Relaxed surfaces of Rh3PbSn2 (P-62m)

Miller indices refer to the conventional cell with roughly a = 5.7 Å, c = 4.3 Å. A slab's termination, or an adsorbate's site, needn't be the most stable one. Unless it was free, the lattice is the bulk crystal's, which may come from another functional.

A (10-10) slab (6 Pb, 18 Rh and 12 Sn atoms), relaxed in r2SCAN:
36
Lattice="5.6837 0 0 0 8.5387 0 0 0 29.1868" pbc="T T F"
Pb 0.012 0 7.28
Rh 2.9 0 7.343
Sn 2.861 2.176 8.788
Sn 2.861 6.362 8.788
Rh 1.416 0 9.647
Rh 4.252 0 9.743
Rh 1.499 4.269 9.776
Rh 4.191 4.269 9.853
Sn 0.018 2.152 10.416
Sn 0.018 6.387 10.416
Rh 0.101 0 12.12
Pb 2.836 0 12.098
Rh 0.076 4.269 12.143
Pb 2.813 4.269 12.186
Sn 5.651 2.126 13.752
Sn 5.651 6.413 13.752
Rh 4.147 0 14.464
Rh 4.17 4.269 14.486
Rh 1.328 0 14.7
Rh 1.305 4.269 14.723
Sn 2.809 2.143 15.435
Sn 2.809 6.396 15.435
Rh 2.918 0 17.044
Pb 5.654 0 17.001
Rh 2.943 4.269 17.067
Pb 5.678 4.269 17.088
Sn 2.86 2.117 18.771
Sn 2.86 6.422 18.771
Rh 1.35 0 19.334
Rh 4.34 0 19.411
Rh 1.411 4.269 19.443
Rh 4.258 4.269 19.54
Sn 0.02 2.093 20.399
Sn 0.02 6.446 20.399
Rh 0.059 4.269 21.844
Pb 2.854 4.269 21.907

A (10-10) slab (3 Pb, 9 Rh and 6 Sn atoms), relaxed in r2SCAN with the first 6 atoms held:
18
Lattice="4.2694 0 0 0 5.6837 0 0 0 27.546" pbc="T T F"
Rh 0 0.154 12.132
Pb 0 2.842 12.132
Sn 2.135 0 13.773
Rh 0 4.186 14.46
Rh 0 1.344 14.727
Sn 2.135 2.842 15.414
Pb 0 0.045 7.248
Rh 0 2.964 7.28
Sn 2.135 2.884 8.738
Rh 0 1.421 9.62
Rh 0 4.243 9.783
Sn 2.135 0.031 10.475
Pb 0 5.682 17.017
Rh 0 2.954 17.062
Sn 2.135 2.889 18.788
Rh 0 1.405 19.355
Rh 0 4.349 19.429
Sn 2.135 0.05 20.121

A (0001) slab (4 Pb, 12 Rh and 8 Sn atoms), relaxed in r2SCAN with the first 12 atoms held:
24
Lattice="5.6837 0 0 -2.8419 4.9223 0 0 0 29.3627" pbc="T T F"
Sn 2.842 1.641 11.479
Sn 0 3.282 11.479
Pb 0 0 13.614
Rh 2.688 0 13.614
Rh -1.344 2.328 13.614
Rh 1.498 2.594 13.614
Sn 2.842 1.641 15.749
Sn 0 3.282 15.749
Pb 0 0 17.883
Rh 2.688 0 17.883
Rh -1.344 2.328 17.883
Rh 1.498 2.594 17.883
Sn 2.842 1.641 7.182
Sn 0 3.282 7.182
Pb 0 0 9.251
Rh 2.676 0 9.35
Rh -1.338 2.318 9.35
Rh 1.504 2.605 9.35
Sn 2.842 1.641 20.037
Sn 0 3.282 20.037
Rh 2.841 0 22.04
Rh -1.421 2.461 22.04
Rh 1.421 2.462 22.04
Pb 0 0 22.421

A (20-21) slab (5 Pb, 15 Rh and 10 Sn atoms), relaxed in r2SCAN with the first 8 atoms held:
30
Lattice="5.6837 0 0 2.8419 9.8559 0 0 0 23.6596" pbc="T T F"
Sn 2.842 8.428 10.053
Sn 5.684 7.608 11.474
Rh 1.498 0.078 11.714
Pb 2.842 4.939 11.83
Rh 5.53 4.939 11.83
Rh 7.182 9.801 11.945
Sn 5.684 2.27 12.185
Sn 2.842 1.451 13.607
Sn 5.683 0.332 7.173
Pb 5.667 7.341 7.532
Rh 2.758 7.56 7.637
Rh 4.16 2.471 7.741
Rh 1.489 2.449 7.796
Sn 2.819 4.809 7.763
Sn 5.661 3.939 9.291
Rh 4.285 6.197 9.617
Pb 2.847 1.114 9.661
Rh 5.583 1.246 9.725
Rh 7.15 6.116 9.766
Rh 1.465 3.762 13.894
Rh 5.585 8.633 13.935
Rh 4.283 3.682 14.041
Pb 2.847 8.763 13.998
Sn 5.66 5.94 14.368
Sn 2.816 5.07 15.897
Rh 4.16 7.408 15.919
Rh 7.173 7.43 15.863
Rh 2.758 2.319 16.023
Pb 5.666 2.538 16.127
Sn 5.683 9.547 16.487

A (30-31) slab (14 Pb, 42 Rh and 28 Sn atoms), relaxed in r2SCAN with the first 32 atoms held:
84
Lattice="5.6837 0 0 0 27.4427 0 0 0 25.1408" pbc="T T F"
Rh 4.34 3.15 10.915
Rh 1.498 16.871 10.915
Sn 0 0.815 11.039
Sn 2.842 5.389 11.039
Sn 2.842 14.537 11.039
Sn 0 19.111 11.039
Rh 1.498 3.055 11.163
Rh 4.34 16.776 11.163
Pb 0 11.956 11.805
Rh 2.688 11.956 11.805
Pb 2.842 25.677 11.805
Rh 5.53 25.677 11.805
Rh 4.34 7.135 12.446
Rh 1.498 20.857 12.446
Sn 0 4.801 12.57
Sn 2.842 9.374 12.57
Sn 2.842 18.522 12.57
Sn 0 23.096 12.57
Rh 1.498 7.04 12.695
Rh 4.34 20.761 12.695
Pb 2.842 2.219 13.336
Rh 5.53 2.219 13.336
Pb 0 15.941 13.336
Rh 2.688 15.941 13.336
Rh 4.34 11.12 13.978
Rh 1.498 24.842 13.978
Sn 0 8.786 14.102
Sn 2.842 13.36 14.102
Sn 2.842 22.507 14.102
Sn 0 27.081 14.102
Rh 1.498 11.025 14.226
Rh 4.34 24.746 14.226
Rh 2.754 27.387 7.288
Pb 5.664 27.43 7.295
Sn 2.856 6.627 7.934
Sn 0.009 20.354 7.946
Sn 2.812 24.848 7.87
Rh 1.353 8.831 8.149
Sn 5.661 11.1 8.09
Rh 4.178 22.567 8.15
Rh 4.301 8.825 8.212
Rh 1.471 22.558 8.216
Pb 5.666 3.918 8.661
Pb 2.843 17.622 8.683
Rh 2.729 4.152 8.782
Rh 5.589 17.839 8.794
Sn 2.823 1.492 9.377
Sn 2.814 10.611 9.397
Sn 5.673 15.149 9.456
Sn 5.653 24.295 9.45
Rh 4.259 26.592 9.472
Rh 1.349 12.845 9.564
Rh 1.452 26.532 9.603
Rh 4.311 12.806 9.662
Pb 0.007 7.789 10.237
Pb 2.845 21.523 10.243
Rh 2.743 7.997 10.312
Rh 5.578 21.695 10.31
Rh 5.585 6.178 14.829
Rh 2.736 19.923 14.831
Pb 2.849 6.386 14.904
Pb 0.003 20.095 14.897
Rh 1.469 1.369 15.479
Rh 4.293 15.085 15.537
Rh 4.191 1.33 15.577
Sn 5.655 3.564 15.743
Rh 1.417 15.026 15.669
Sn 2.811 17.323 15.69
Sn 2.831 26.468 15.685
Sn 5.665 12.683 15.764
Rh 2.747 23.779 16.347
Rh 5.571 10.023 16.359
Pb 2.824 10.257 16.48
Pb 0.001 23.995 16.457
Rh 1.459 5.35 16.928
Rh 4.313 19.059 16.925
Rh 4.195 5.344 16.991
Rh 1.336 19.051 16.991
Sn 2.819 3.075 17.05
Sn 0.014 7.548 17.207
Sn 2.851 21.263 17.195
Sn 5.654 16.77 17.271
Pb 2.823 14.187 17.846
Rh 5.596 14.23 17.852

A (11-21) slab (5 Pb, 15 Rh and 10 Sn atoms), relaxed in r2SCAN with the first 12 atoms held:
30
Lattice="7.1086 0 0 0.2919 7.1026 0 0 0 25.0656" pbc="T T F"
Rh 1.489 1.43 10.631
Pb 5.128 4.922 10.759
Sn 3.846 1.417 11.941
Sn 1.574 3.785 11.941
Rh 6.326 2.475 12.005
Rh 2.733 6.219 12.005
Rh 4.054 3.89 12.996
Pb 0.292 0.28 13.124
Sn 6.41 3.878 14.307
Sn 4.138 6.246 14.307
Rh 5.005 1.577 14.371
Rh 1.781 4.936 14.371
Sn 6.182 3.591 7.171
Sn 3.842 6.029 7.171
Rh 4.763 1.365 7.407
Rh 1.559 4.703 7.407
Pb 2.499 2.398 8.293
Rh 6.205 5.955 8.387
Sn 6.152 1.306 9.565
Sn 1.558 6.093 9.565
Rh 3.749 0.044 9.654
Rh 0.197 3.744 9.654
Rh 6.603 6.338 15.349
Pb 2.914 2.796 15.515
Rh 3.949 0.297 16.657
Rh 0.459 3.933 16.657
Sn 6.282 1.592 16.762
Sn 1.849 6.212 16.762
Rh 1.644 1.578 17.451
Pb 5.586 5.361 17.781
